Relaxed structures from a DFT study of these cases:
- MoCl5 adsorbed on a full inhibitor layer of ethanol (bound by EtOH + OH* → C2H5O* + H2O; 5.4 per nm²) on amorphous Al2O3 with 7.2 OH per nm²
- the reaction [C2H5O]* + MoCl5 → Cl* + [C2H5O]MoCl4 at a full inhibitor layer of ethanol (bound by EtOH + OH* → C2H5O* + H2O; 5.4 per nm²) on amorphous Al2O3 with 7.2 OH per nm²
- the reaction MoCl5 → MoCl4* + Cl* at a full inhibitor layer of ethanol (bound by EtOH + OH* → C2H5O* + H2O; 5.4 per nm²) on amorphous Al2O3 with 7.2 OH per nm²
- the reaction O-H* + MoCl5 → O-MoCl4* + HCl at a full inhibitor layer of ethanol (bound by EtOH + OH* → C2H5O* + H2O; 5.4 per nm²) on amorphous Al2O3 with 7.2 OH per nm²
- MoCl5 adsorbed on a full inhibitor layer of ethanol (bound by EtOH + OH* → C2H5O* + H2O; 5.4 per nm²), less one molecule per cell, on amorphous Al2O3 with 7.2 OH per nm²
- the reaction O-H* + MoCl5 → O-MoCl4* + HCl at a full inhibitor layer of ethanol (bound by EtOH + OH* → C2H5O* + H2O; 5.4 per nm²), less one molecule per cell, on amorphous Al2O3 with 7.2 OH per nm²
- the reaction MoCl5 → MoCl4* + Cl* at a full inhibitor layer of ethanol (bound by EtOH + OH* → C2H5O* + H2O; 5.4 per nm²), less one molecule per cell, on amorphous Al2O3 with 7.2 OH per nm²
- the reaction [C2H5O]* + MoCl5 → Cl* + [C2H5O]MoCl4 at a full inhibitor layer of ethanol (bound by EtOH + OH* → C2H5O* + H2O; 5.4 per nm²), less one molecule per cell, on amorphous Al2O3 with 7.2 OH per nm²

They can include metastable forms and reference structures, such as a clean host or a free molecule. Learned potentials proposed many of the starting structures, and made any amorphous part.

A slab (Al36C10H34O61), relaxed in r2SCAN+rVV10 with the first 52 atoms held:
141
Lattice="10.3634 0 0 -0.0736 10.699 0 0 0 27.5" pbc="T T F"
H 0.559 4.656 6
H 9.607 0.713 6.199
H 5.632 10.403 6.731
O 0.467 5.129 6.829
O 9.748 10.666 6.761
H 9.216 6.821 7.071
O 5.081 10.394 7.52
H 5.85 3.325 7.611
H 1.074 0.032 7.696
O 8.667 6.339 7.703
O 9.895 2.857 7.856
O 7.309 9.059 7.923
O 7.394 1.112 8.008
O 5.21 2.731 8.013
O 2.407 3.369 8.13
Al 9.449 4.684 8.081
Al 1.776 5.05 8.104
O 2.843 6.349 8.106
Al 8.641 10.293 8.097
O 1.708 0.529 8.281
Al 1.059 2.227 8.485
Al 5.694 1.061 8.626
O 7.882 4.029 8.639
O 9.609 8.793 8.656
Al 8.473 2.212 8.85
Al 5.698 9.097 8.78
Al 8.071 7.672 8.858
O 3.776 9.044 9.201
Al 3.864 3.176 9.336
O 0.419 4.942 9.326
O 9.387 0.712 9.424
Al 3.141 7.388 9.432
O 4.031 1.361 9.509
O 6.329 7.542 9.528
Al 2.936 10.63 9.5
O 5.972 10.427 9.972
Al 6.879 4.149 10.114
O 0.801 2.328 10.245
O 5.134 4.168 10.174
Al 10.305 8.272 10.16
O 1.593 7.613 10.329
O 9.011 7.104 10.36
O 7.605 2.534 10.503
O 2.728 4.054 10.619
Al 0.226 0.58 10.739
O 4.096 6.629 10.674
Al 0.954 4.024 10.781
O 1.936 10.629 10.955
O 7.274 5.504 11.122
Al 5.875 6.843 11.183
O 9.971 9.604 11.252
Al 4.009 4.947 11.604
Al 5.875 10.12 11.636
Al 8.896 5.927 11.704
O 10.084 4.572 11.962
Al 8.003 1.818 12.095
Al 2.004 7.27 12.084
O 9.718 1.299 12.201
O 6.362 8.455 12.193
O 4.38 10.572 12.479
O 6.867 0.548 12.592
O 2.493 5.639 12.601
O 5.231 5.978 12.625
O 0.302 7.437 12.682
Al 2.553 10.419 12.684
O 4.502 3.587 12.759
Al 10.12 9.146 12.903
O 2.751 8.545 13.053
O 7.586 3.118 13.172
O 2.289 1.48 13.297
O 8.645 5.942 13.514
O 0.905 10.258 13.527
Al 0.369 1.247 13.721
Al 3.52 2.56 13.763
Al 6.003 3.367 13.796
Al 9.729 4.368 13.85
Al 7.083 8.527 13.865
O 8.831 8.617 13.942
Al 5.385 0.254 14.013
O 0.137 2.882 14.341
Al 2.278 5.408 14.338
Al 5.131 6.183 14.327
O 5.062 1.927 14.482
Al 9.962 7.061 14.462
O 0.583 5.536 14.596
O 6.502 7.166 14.796
O 6.617 9.988 14.796
O 2.899 3.818 14.909
O 6.022 4.747 14.929
O 3.495 6.622 14.897
Al 2.842 8.395 14.921
O 3.889 10.036 14.863
O 9.443 0.806 14.977
Al 7.65 5.651 15.09
O 0.986 8.079 15.184
O 8.627 4.187 15.356
Al 9.212 2.517 15.715
Al 8.015 10.671 15.694
H 3.886 10.101 15.839
O 8.851 6.787 15.944
H 0.781 8.512 16.022
O 7.565 1.62 16.255
H 3.109 2.33 16.327
C 2.628 3.312 16.264
H 8.528 7.64 16.305
H 1.553 3.17 16.365
O 3.024 8.747 16.664
O 8.434 9.431 16.841
H 4.988 0.972 16.938
H 6.349 3.028 17.106
H 4.268 4.397 17.148
O 10.006 2.541 17.269
C 3.196 4.249 17.294
H 2.701 5.22 17.256
H -0.026 10.154 17.281
C 6.793 2.062 17.372
C 5.719 1.065 17.744
H 0.319 4.456 17.694
H 1.867 7.377 17.703
C 9.532 9.554 17.735
C 2.805 7.955 17.794
H 6.147 0.08 17.946
H 3.613 7.217 17.906
H 9.93 8.546 17.928
C 10.039 3.664 18.113
H 7.473 2.224 18.216
H 9.043 4.125 18.205
H 3.027 3.835 18.29
H 5.19 1.394 18.641
H 8.86 0.52 18.867
H 1.946 9.565 18.94
C 2.741 8.823 19.037
C 9.115 10.193 19.044
H 3.686 9.356 19.168
H 1.157 2.791 19.413
C 0.178 3.272 19.489
H 8.303 9.624 19.5
H 9.955 10.228 19.742
H 2.553 8.223 19.93
H 9.862 2.557 19.958
H 0.268 4.145 20.14

A slab (Al36C10H34O61), relaxed in r2SCAN+rVV10 with the first 52 atoms held:
141
Lattice="10.3634 0 0 -0.0736 10.699 0 0 0 27.5" pbc="T T F"
H 0.559 4.656 6
H 9.607 0.713 6.199
H 5.632 10.403 6.731
O 0.467 5.129 6.829
O 9.748 10.666 6.761
H 9.216 6.821 7.071
O 5.081 10.394 7.52
H 5.85 3.325 7.611
H 1.074 0.032 7.696
O 8.667 6.339 7.703
O 9.895 2.857 7.856
O 7.309 9.059 7.923
O 7.394 1.112 8.008
O 5.21 2.731 8.013
O 2.407 3.369 8.13
Al 9.449 4.684 8.081
Al 1.776 5.05 8.104
O 2.843 6.349 8.106
Al 8.641 10.293 8.097
O 1.708 0.529 8.281
Al 1.059 2.227 8.485
Al 5.694 1.061 8.626
O 7.882 4.029 8.639
O 9.609 8.793 8.656
Al 8.473 2.212 8.85
Al 5.698 9.097 8.78
Al 8.071 7.672 8.858
O 3.776 9.044 9.201
Al 3.864 3.176 9.336
O 0.419 4.942 9.326
O 9.387 0.712 9.424
Al 3.141 7.388 9.432
O 4.031 1.361 9.509
O 6.329 7.542 9.528
Al 2.936 10.63 9.5
O 5.972 10.427 9.972
Al 6.879 4.149 10.114
O 0.801 2.328 10.245
O 5.134 4.168 10.174
Al 10.305 8.272 10.16
O 1.593 7.613 10.329
O 9.011 7.104 10.36
O 7.605 2.534 10.503
O 2.728 4.054 10.619
Al 0.226 0.58 10.739
O 4.096 6.629 10.674
Al 0.954 4.024 10.781
O 1.936 10.629 10.955
O 7.274 5.504 11.122
Al 5.875 6.843 11.183
O 9.971 9.604 11.252
Al 4.009 4.947 11.604
Al 5.876 10.12 11.636
Al 8.896 5.926 11.704
O 10.083 4.569 11.962
Al 8.005 1.818 12.094
Al 2.003 7.269 12.084
O 9.72 1.299 12.206
O 6.366 8.454 12.19
O 4.381 10.568 12.483
O 6.87 0.549 12.589
O 2.492 5.637 12.601
O 5.229 5.98 12.625
O 0.3 7.437 12.681
Al 2.552 10.418 12.683
O 4.511 3.585 12.751
Al 10.121 9.147 12.905
O 2.75 8.543 13.055
O 7.594 3.119 13.171
O 2.292 1.478 13.296
O 8.643 5.945 13.511
O 0.905 10.259 13.53
Al 0.372 1.251 13.729
Al 3.53 2.556 13.75
Al 6.01 3.366 13.794
Al 9.722 4.36 13.849
Al 7.084 8.522 13.863
O 8.833 8.621 13.949
Al 5.389 0.25 14.015
Al 2.275 5.4 14.337
Al 5.129 6.179 14.328
O 0.141 2.884 14.353
O 5.069 1.925 14.475
Al 9.962 7.057 14.46
O 0.58 5.532 14.594
O 6.499 7.165 14.797
O 6.626 9.986 14.791
O 2.904 3.809 14.895
O 6.022 4.745 14.927
O 3.491 6.614 14.899
Al 2.843 8.388 14.923
O 3.899 10.025 14.872
O 9.458 0.811 14.995
Al 7.646 5.652 15.088
O 0.984 8.077 15.185
O 8.62 4.186 15.352
Al 9.213 2.524 15.745
Al 8.03 10.658 15.69
H 3.905 10.085 15.847
O 8.853 6.781 15.94
H 0.775 8.514 16.019
H 3.01 2.227 16.223
C 2.634 3.256 16.231
O 7.585 1.592 16.288
H 8.549 7.631 16.325
H 1.557 3.211 16.366
O 3.027 8.728 16.668
H 4.963 0.998 16.9
O 8.423 9.431 16.861
H 4.408 4.127 17.084
H 6.409 2.966 17.246
O 9.976 2.628 17.31
C 3.336 4.07 17.284
H 0.174 4.63 17.302
H 2.933 5.083 17.328
C 6.814 1.966 17.432
H 0.008 9.841 17.476
C 5.698 0.982 17.707
H 1.867 7.353 17.699
H 3.615 7.138 17.834
C 2.824 7.902 17.778
H 6.009 10.663 17.816
C 9.365 9.677 17.899
C 10.239 3.827 17.997
H 8.211 4.549 18.15
H 7.489 2.034 18.289
H 3.181 3.607 18.26
H 9.688 7.593 18.371
H 9.117 10.61 18.424
H 5.184 1.248 18.633
H 0.722 3.661 18.68
C 9.055 4.326 18.807
C 9.385 8.516 18.871
H 2.064 9.498 19.01
C 2.833 8.724 19.052
H 3.801 9.215 19.172
H 9.317 5.242 19.343
H 8.39 8.361 19.292
H 8.739 3.578 19.538
H 10.083 8.709 19.688
H 2.65 8.097 19.927

A slab (Al36C10H34O61), relaxed in r2SCAN+rVV10 with the first 52 atoms held:
141
Lattice="10.3634 0 0 -0.0736 10.699 0 0 0 27.5" pbc="T T F"
H 0.559 4.656 6
H 9.607 0.713 6.199
H 5.632 10.403 6.731
O 0.467 5.129 6.829
O 9.748 10.666 6.761
H 9.216 6.821 7.071
O 5.081 10.394 7.52
H 5.85 3.325 7.611
H 1.074 0.032 7.696
O 8.667 6.339 7.703
O 9.895 2.857 7.856
O 7.309 9.059 7.923
O 7.394 1.112 8.008
O 5.21 2.731 8.013
O 2.407 3.369 8.13
Al 9.449 4.684 8.081
Al 1.776 5.05 8.104
O 2.843 6.349 8.106
Al 8.641 10.293 8.097
O 1.708 0.529 8.281
Al 1.059 2.227 8.485
Al 5.694 1.061 8.626
O 7.882 4.029 8.639
O 9.609 8.793 8.656
Al 8.473 2.212 8.85
Al 5.698 9.097 8.78
Al 8.071 7.672 8.858
O 3.776 9.044 9.201
Al 3.864 3.176 9.336
O 0.419 4.942 9.326
O 9.387 0.712 9.424
Al 3.141 7.388 9.432
O 4.031 1.361 9.509
O 6.329 7.542 9.528
Al 2.936 10.63 9.5
O 5.972 10.427 9.972
Al 6.879 4.149 10.114
O 0.801 2.328 10.245
O 5.134 4.168 10.174
Al 10.305 8.272 10.16
O 1.593 7.613 10.329
O 9.011 7.104 10.36
O 7.605 2.534 10.503
O 2.728 4.054 10.619
Al 0.226 0.58 10.739
O 4.096 6.629 10.674
Al 0.954 4.024 10.781
O 1.936 10.629 10.955
O 7.274 5.504 11.122
Al 5.875 6.843 11.183
O 9.971 9.604 11.252
Al 4.009 4.947 11.604
Al 5.872 10.121 11.636
Al 8.895 5.921 11.708
O 10.088 4.57 11.966
Al 7.998 1.823 12.099
Al 1.997 7.284 12.084
O 9.713 1.307 12.185
O 6.358 8.454 12.193
O 4.375 10.562 12.485
O 6.852 0.561 12.588
O 2.485 5.65 12.586
O 5.242 5.964 12.618
O 0.298 7.452 12.696
Al 2.545 10.428 12.692
O 4.482 3.589 12.777
Al 10.099 9.159 12.908
O 2.744 8.556 13.053
O 7.578 3.122 13.179
O 2.288 1.488 13.311
O 8.653 5.926 13.524
O 0.893 10.264 13.525
Al 0.348 1.243 13.708
Al 3.499 2.581 13.807
Al 5.993 3.368 13.797
Al 9.747 4.363 13.863
Al 7.071 8.528 13.869
Al 5.367 0.27 14.005
O 8.818 8.621 13.955
O 0.151 2.87 14.342
Al 2.287 5.442 14.323
Al 5.151 6.176 14.317
O 5.049 1.933 14.505
Al 9.971 7.065 14.465
O 0.592 5.536 14.595
O 6.514 7.16 14.798
O 6.577 9.992 14.785
O 9.35 0.8 14.886
O 2.928 3.879 14.942
O 6.038 4.742 14.935
O 3.521 6.642 14.852
Al 2.834 8.391 14.919
O 3.82 10.067 14.873
Al 7.668 5.637 15.102
O 0.997 8.079 15.199
O 8.653 4.168 15.391
Al 9.231 2.49 15.713
Al 7.979 10.665 15.699
H 3.708 10.277 15.812
O 8.862 6.786 15.945
H 0.94 8.176 16.161
O 7.601 1.614 16.328
H 8.536 7.645 16.295
C 2.674 3.559 16.357
H 1.422 1.165 16.529
H 3.18 2.609 16.547
H 1.599 3.424 16.481
O 2.932 8.55 16.704
O 8.304 9.395 16.839
H 5.058 0.941 17.006
H 6.346 3.057 17.054
H 4.289 4.768 17.137
H 2.722 5.593 17.121
O 10.186 2.33 17.175
H 4.485 7.285 17.221
H 0.129 0.278 17.29
C 0.673 1.23 17.346
C 3.215 4.63 17.271
H 4.858 8.996 17.339
C 6.808 2.126 17.399
C 4.051 8.26 17.498
C 5.746 1.141 17.83
H 6.189 0.196 18.152
H 7.475 2.367 18.234
C 8.631 9.415 18.216
H 3.027 4.328 18.304
H 9.689 9.145 18.345
H 7.9 7.424 18.595
H 8.517 10.428 18.627
C 1.4 1.305 18.674
H 5.165 1.543 18.663
H 1.979 2.228 18.75
H 2.077 0.454 18.79
H 6.708 8.699 18.88
C 3.666 8.231 18.964
C 7.762 8.437 18.98
H 2.893 7.48 19.135
H 3.266 9.199 19.273
H 0.683 1.298 19.497
H 4.525 7.995 19.596
H 8.022 8.436 20.041

A slab (Al36C10Cl5H34MoO61, net moment 1 μB), relaxed in r2SCAN+rVV10 with the first 52 atoms held:
147
Lattice="10.3634 0 0 -0.0736 10.699 0 0 0 30" pbc="T T F"
H 0.559 4.656 6
H 9.607 0.713 6.199
H 5.632 10.403 6.731
O 0.467 5.129 6.829
O 9.748 10.666 6.761
H 9.216 6.821 7.071
O 5.081 10.394 7.52
H 5.85 3.325 7.611
H 1.074 0.032 7.696
O 8.667 6.339 7.703
O 9.895 2.857 7.856
O 7.309 9.059 7.923
O 7.394 1.112 8.008
O 5.21 2.731 8.013
O 2.407 3.369 8.13
Al 9.449 4.684 8.081
Al 1.776 5.05 8.104
O 2.843 6.349 8.106
Al 8.641 10.293 8.097
O 1.708 0.529 8.281
Al 1.059 2.227 8.485
Al 5.694 1.061 8.626
O 7.882 4.029 8.639
O 9.609 8.793 8.656
Al 8.473 2.212 8.85
Al 5.698 9.097 8.78
Al 8.071 7.672 8.858
O 3.776 9.044 9.201
Al 3.864 3.176 9.336
O 0.419 4.942 9.326
O 9.387 0.712 9.424
Al 3.141 7.388 9.432
O 4.031 1.361 9.509
O 6.329 7.542 9.528
Al 2.936 10.63 9.5
O 5.972 10.427 9.972
Al 6.879 4.149 10.114
O 0.801 2.328 10.245
O 5.134 4.168 10.174
Al 10.305 8.272 10.16
O 1.593 7.613 10.329
O 9.011 7.104 10.36
O 7.605 2.534 10.503
O 2.728 4.054 10.619
Al 0.226 0.58 10.739
O 4.096 6.629 10.674
Al 0.954 4.024 10.781
O 1.936 10.629 10.955
O 7.274 5.504 11.122
Al 5.875 6.843 11.183
O 9.971 9.604 11.252
Al 4.009 4.947 11.604
Al 5.869 10.178 11.637
Al 8.913 5.95 11.725
O 10.031 4.472 11.916
Al 8.012 1.876 12.128
Al 1.95 7.232 12.07
O 6.32 8.485 12.144
O 9.723 1.351 12.208
O 4.366 10.612 12.476
O 6.838 0.649 12.577
O 2.426 5.596 12.594
O 5.214 5.969 12.622
O 0.215 7.338 12.599
Al 2.55 10.409 12.685
O 4.564 3.603 12.777
Al 10.11 9.058 12.919
O 2.696 8.518 13.024
O 2.245 1.525 13.333
O 7.728 3.197 13.345
O 8.591 5.807 13.493
O 0.91 10.219 13.475
Al 0.35 1.195 13.716
Al 9.528 4.215 13.69
Al 3.542 2.577 13.76
Al 6.994 8.497 13.803
Al 6.047 3.486 13.886
O 8.746 8.533 13.913
Al 5.344 0.281 14.033
Al 2.119 5.385 14.334
Al 4.98 6.2 14.298
O 5.104 1.977 14.503
O 10.226 2.781 14.543
Al 9.712 6.872 14.476
O 0.405 5.368 14.576
O 6.599 9.995 14.72
O 6.244 7.295 14.776
O 3.813 10.083 14.808
O 9.503 0.493 14.912
O 2.888 3.848 14.877
O 3.328 6.625 14.858
Al 2.69 8.383 14.89
O 5.939 4.835 15.078
O 0.785 7.962 15.101
Al 8.057 10.426 15.634
H 0.545 8.531 15.846
H 3.685 10.167 15.777
O 8.599 6.75 16.001
Al 9.665 1.898 16.083
Al 6.878 6.14 16.079
C 2.796 3.421 16.284
H 1.897 2.816 16.363
H 8.53 7.687 16.404
O 7.902 1.34 16.494
H 3.67 2.792 16.468
O 2.777 8.888 16.578
H 5.138 1.118 16.72
O 8.317 9.168 16.813
H 1.919 5.241 17.035
O 0.492 1.142 17.094
H 3.7 5.186 17.142
C 2.786 4.599 17.216
Cl 9.833 3.901 17.255
H 5.859 10.374 17.397
C 5.757 0.746 17.536
Cl 5.516 7.066 17.515
C 7.04 1.54 17.635
O 7.245 4.955 17.592
H 6.812 2.605 17.69
H 2.621 7.201 17.755
C 2.389 8.271 17.779
H 1.299 8.357 17.914
H 2.315 1.125 17.997
C 8.859 9.442 18.114
H 9.206 10.474 18.142
C 1.279 1.417 18.224
H 2.694 4.239 18.242
H 9.749 8.819 18.24
H 1.288 2.493 18.444
H 5.195 0.862 18.465
H 7.594 1.261 18.531
H 4.158 8.717 18.925
Mo 8.295 4.876 18.956
C 3.087 8.905 18.966
H 2.925 9.982 18.972
H 7.516 8.142 19.196
C 7.888 9.163 19.235
H 7.024 9.827 19.206
Cl 9.981 6.332 19.337
H 0.772 10.313 19.357
C 0.828 0.695 19.481
H 10.183 1 19.764
H 2.699 8.495 19.902
H 8.395 9.303 20.193
H 1.499 0.951 20.305
Cl 8.479 3.037 20.263
Cl 6.914 5.845 20.488

A slab (Al36C10Cl5H34MoO61, net moment 1 μB), relaxed in r2SCAN+rVV10 with the first 52 atoms held:
147
Lattice="10.3634 0 0 -0.0736 10.699 0 0 0 30" pbc="T T F"
H 0.559 4.656 6
H 9.607 0.713 6.199
H 5.632 10.403 6.731
O 0.467 5.129 6.829
O 9.748 10.666 6.761
H 9.216 6.821 7.071
O 5.081 10.394 7.52
H 5.85 3.325 7.611
H 1.074 0.032 7.696
O 8.667 6.339 7.703
O 9.895 2.857 7.856
O 7.309 9.059 7.923
O 7.394 1.112 8.008
O 5.21 2.731 8.013
O 2.407 3.369 8.13
Al 9.449 4.684 8.081
Al 1.776 5.05 8.104
O 2.843 6.349 8.106
Al 8.641 10.293 8.097
O 1.708 0.529 8.281
Al 1.059 2.227 8.485
Al 5.694 1.061 8.626
O 7.882 4.029 8.639
O 9.609 8.793 8.656
Al 8.473 2.212 8.85
Al 5.698 9.097 8.78
Al 8.071 7.672 8.858
O 3.776 9.044 9.201
Al 3.864 3.176 9.336
O 0.419 4.942 9.326
O 9.387 0.712 9.424
Al 3.141 7.388 9.432
O 4.031 1.361 9.509
O 6.329 7.542 9.528
Al 2.936 10.63 9.5
O 5.972 10.427 9.972
Al 6.879 4.149 10.114
O 0.801 2.328 10.245
O 5.134 4.168 10.174
Al 10.305 8.272 10.16
O 1.593 7.613 10.329
O 9.011 7.104 10.36
O 7.605 2.534 10.503
O 2.728 4.054 10.619
Al 0.226 0.58 10.739
O 4.096 6.629 10.674
Al 0.954 4.024 10.781
O 1.936 10.629 10.955
O 7.274 5.504 11.122
Al 5.875 6.843 11.183
O 9.971 9.604 11.252
Al 4.009 4.947 11.604
Al 5.857 10.191 11.646
Al 8.918 5.95 11.722
O 10.032 4.466 11.917
Al 8.012 1.876 12.131
Al 1.95 7.232 12.063
O 6.303 8.494 12.142
O 9.727 1.356 12.216
O 4.362 10.611 12.526
O 6.84 0.649 12.581
O 2.424 5.597 12.583
O 5.214 5.962 12.614
O 0.213 7.325 12.574
Al 2.54 10.412 12.674
O 4.564 3.603 12.803
Al 10.12 9.045 12.919
O 2.698 8.52 13.019
O 2.256 1.517 13.358
O 7.727 3.194 13.353
O 8.588 5.801 13.485
O 0.911 10.224 13.459
Al 0.355 1.199 13.727
Al 9.519 4.213 13.691
Al 3.549 2.574 13.791
Al 6.992 8.511 13.794
Al 6.052 3.487 13.909
O 8.739 8.523 13.884
Al 5.341 0.264 14.084
Al 2.11 5.381 14.315
Al 4.982 6.195 14.285
O 5.105 1.968 14.54
Al 9.695 6.865 14.467
O 10.224 2.793 14.556
O 0.4 5.368 14.584
O 6.627 10.001 14.742
O 6.229 7.308 14.753
O 9.55 0.492 14.943
O 2.867 3.85 14.877
O 3.327 6.603 14.855
Al 2.69 8.365 14.88
O 3.855 10.001 14.894
O 0.757 7.981 15.028
O 5.954 4.858 15.084
Al 8.092 10.43 15.647
H 0.552 8.538 15.794
H 3.785 10.046 15.868
O 8.586 6.754 15.989
Al 9.674 1.922 16.096
Al 6.855 6.201 16.095
H 2.473 2.382 16.28
C 2.63 3.462 16.28
H 8.519 7.716 16.35
O 7.918 1.342 16.48
H 1.689 3.925 16.579
O 2.666 8.747 16.601
H 5.169 0.949 16.836
O 8.416 9.15 16.776
H 4.702 3.401 16.869
O 0.527 1.226 17.116
C 3.771 3.877 17.171
H 3.918 4.958 17.165
Cl 9.638 3.879 17.371
Cl 5.583 7.322 17.5
C 7.07 1.606 17.612
H 6.766 2.652 17.557
H 2.947 6.948 17.574
H 1.285 7.527 17.554
C 2.333 7.855 17.64
H 6.043 10.346 17.609
C 5.854 0.708 17.65
O 7.113 5.078 17.656
H 9.951 10.008 17.867
H 9.787 8.256 17.999
C 9.228 9.195 17.961
H 2.231 1.072 18.217
H 3.542 3.576 18.195
C 1.246 1.558 18.277
H 1.421 2.639 18.334
H 7.668 1.476 18.512
H 5.32 0.875 18.589
C 2.553 8.511 18.985
Mo 8.098 4.962 19.068
H 3.605 8.781 19.099
H 1.952 9.419 19.066
H 7.595 8.575 19.218
C 8.389 9.322 19.213
H 7.934 10.309 19.298
C 0.557 1.145 19.565
H 9.914 1.564 19.608
Cl 9.958 6.133 19.603
H 0.484 0.064 19.667
H 2.28 7.836 19.799
H 9.01 9.164 20.097
H 1.118 1.525 20.422
Cl 7.89 3.162 20.413
Cl 6.785 6.178 20.467

A slab (Al36C10Cl4H33MoO61, net moment 1 μB), relaxed in r2SCAN+rVV10 with the first 52 atoms held:
145
Lattice="10.3634 0 0 -0.0736 10.699 0 0 0 30" pbc="T T F"
H 0.559 4.656 6
H 9.607 0.713 6.199
H 5.632 10.403 6.731
O 0.467 5.129 6.829
O 9.748 10.666 6.761
H 9.216 6.821 7.071
O 5.081 10.394 7.52
H 5.85 3.325 7.611
H 1.074 0.032 7.696
O 8.667 6.339 7.703
O 9.895 2.857 7.856
O 7.309 9.059 7.923
O 7.394 1.112 8.008
O 5.21 2.731 8.013
O 2.407 3.369 8.13
Al 9.449 4.684 8.081
Al 1.776 5.05 8.104
O 2.843 6.349 8.106
Al 8.641 10.293 8.097
O 1.708 0.529 8.281
Al 1.059 2.227 8.485
Al 5.694 1.061 8.626
O 7.882 4.029 8.639
O 9.609 8.793 8.656
Al 8.473 2.212 8.85
Al 5.698 9.097 8.78
Al 8.071 7.672 8.858
O 3.776 9.044 9.201
Al 3.864 3.176 9.336
O 0.419 4.942 9.326
O 9.387 0.712 9.424
Al 3.141 7.388 9.432
O 4.031 1.361 9.509
O 6.329 7.542 9.528
Al 2.936 10.63 9.5
O 5.972 10.427 9.972
Al 6.879 4.149 10.114
O 0.801 2.328 10.245
O 5.134 4.168 10.174
Al 10.305 8.272 10.16
O 1.593 7.613 10.329
O 9.011 7.104 10.36
O 7.605 2.534 10.503
O 2.728 4.054 10.619
Al 0.226 0.58 10.739
O 4.096 6.629 10.674
Al 0.954 4.024 10.781
O 1.936 10.629 10.955
O 7.274 5.504 11.122
Al 5.875 6.843 11.183
O 9.971 9.604 11.252
Al 4.009 4.947 11.604
Al 5.884 10.122 11.635
Al 8.887 5.926 11.724
O 10.071 4.57 11.963
Al 8.029 1.822 12.089
Al 2.022 7.271 12.081
O 9.735 1.289 12.211
O 6.391 8.458 12.194
O 4.397 10.56 12.502
O 6.869 0.574 12.567
O 2.483 5.634 12.596
O 5.227 5.971 12.608
O 4.526 3.555 12.715
O 0.314 7.445 12.674
Al 2.565 10.415 12.681
Al 10.131 9.158 12.902
O 2.764 8.549 13.057
O 7.651 3.135 13.172
O 2.314 1.463 13.313
O 0.917 10.253 13.543
O 8.642 5.944 13.566
Al 0.385 1.25 13.734
Al 6.032 3.356 13.738
Al 3.558 2.545 13.752
Al 9.667 4.341 13.862
Al 7.12 8.5 13.863
Al 5.451 0.241 14.018
O 8.874 8.604 13.974
Al 2.262 5.395 14.335
Al 5.143 6.157 14.309
O 0.14 2.881 14.352
Al 9.991 7.043 14.403
O 5.113 1.916 14.46
O 0.56 5.506 14.606
O 6.508 7.146 14.779
O 6.766 10.024 14.759
O 2.922 3.813 14.866
O 6.004 4.704 14.872
O 3.511 6.589 14.873
Al 2.893 8.358 14.925
O 4.022 9.959 14.907
O 9.468 0.814 15.009
O 1.046 8 15.187
Al 7.57 5.588 15.279
O 8.627 4.161 15.414
Al 9.29 2.523 15.797
Al 8.115 10.627 15.799
H 4.061 9.956 15.885
O 8.817 6.941 15.967
H 2.828 2.215 16.182
C 2.704 3.303 16.234
H 0.997 7.946 16.156
O 7.728 1.508 16.512
H 1.665 3.481 16.502
O 3.077 8.619 16.693
H 4.715 3.783 16.803
H 0.302 0.345 16.887
H 5.704 1.552 16.885
O 9.153 9.567 17.017
H 6.589 3.038 17.223
C 3.704 3.915 17.176
C 6.627 1.95 17.318
O 10.241 2.614 17.251
H 3.529 4.984 17.305
Cl 6.467 8.991 17.372
H 0.86 9.458 17.366
H 4.39 7.222 17.474
C 0.056 10.175 17.512
Cl 7.02 5.715 17.63
Mo 8.459 7.76 17.576
H 2.682 6.853 17.692
C 3.412 7.678 17.685
H 9.439 4.332 18.086
H 3.62 3.442 18.156
Cl 0.217 7.101 18.289
C 9.947 3.404 18.379
H 1.484 4.418 18.611
C 6.732 1.552 18.773
H 6.819 0.471 18.887
H 9.26 2.869 19.047
C 10.279 10.578 18.952
H 9.518 0.566 19.083
C 3.438 8.327 19.052
H 4.182 9.126 19.08
H 0.902 0.406 19.239
C 0.83 3.748 19.171
H 5.828 1.874 19.294
H 7.583 2.028 19.258
H 2.462 8.752 19.293
H 1.388 2.842 19.42
H 10.156 9.718 19.611
H 3.694 7.594 19.821
Cl 7.983 7.81 19.842
H 0.558 4.255 20.099
